Relaxed surfaces of Cd2As3Cl (C2/c)

Miller indices refer to the conventional cell with roughly a = 8.4 Å, b = 9.6 Å, c = 8.2 Å, beta = 101.2°. A slab's termination, or an adsorbate's site, needn't be the most stable one. Unless it was free, the lattice is the bulk crystal's, which may come from another functional.

A (110) slab (12 As, 8 Cd and 4 Cl atoms), relaxed in r2SCAN+rVV10:
24
Lattice="6.2224 0 0 -1.1176 7.9413 0 0 0 25.2269" pbc="T T F"
Cl 1.668 6.276 7.394
Cd -0.83 6.094 7.601
As 1.087 2.309 8.071
As 5.727 0.499 8.437
Cd 3.367 1.59 9.125
As 4.519 4.165 9.107
As 0.46 3.612 10.039
Cd 1.418 6.155 10.131
As -0.768 7.576 10.558
As 3.876 5.745 10.849
Cl 3.441 1.554 11.768
Cd -0.144 1.931 11.943
Cd 4.431 5.02 13.284
Cl 0.846 5.397 13.459
As 0.411 1.206 14.378
As 3.937 7.316 14.669
Cd 2.869 0.796 15.096
As 3.827 3.338 15.187
As -0.232 2.785 16.12
Cd 0.92 5.361 16.102
As 4.783 6.451 16.789
As 3.2 4.642 17.156
Cd 5.117 0.857 17.626
Cl 2.619 0.675 17.833

A (110) slab with CO added as an adsorbate (12 As, 1 C, 8 Cd, 4 Cl and 1 O atoms), relaxed in r2SCAN+rVV10 with the first 16 atoms held:
26
Lattice="6.2224 0 0 -1.1176 7.9413 0 0 0 25.2269" pbc="T T F"
Cl 1.668 6.276 6.144
Cd -0.83 6.094 6.351
As 1.087 2.309 6.821
As 5.727 0.499 7.187
Cd 3.367 1.59 7.875
As 4.519 4.165 7.857
As 0.46 3.612 8.789
Cd 1.418 6.155 8.881
As -0.768 7.576 9.308
As 3.876 5.745 9.599
Cl 3.441 1.554 10.518
Cd -0.144 1.931 10.693
Cd 4.431 5.02 12.034
Cl 0.846 5.397 12.209
As 0.411 1.206 13.128
As 3.937 7.316 13.419
Cd 2.873 0.793 13.873
As 3.818 3.343 13.95
As -0.243 2.771 14.868
Cd 0.905 5.336 14.851
As 4.784 6.48 15.534
As 3.203 4.664 15.914
Cd 5.209 0.867 16.505
Cl 2.679 0.712 16.627
C -0.139 1.749 18.571
O 0.503 2.43 19.194
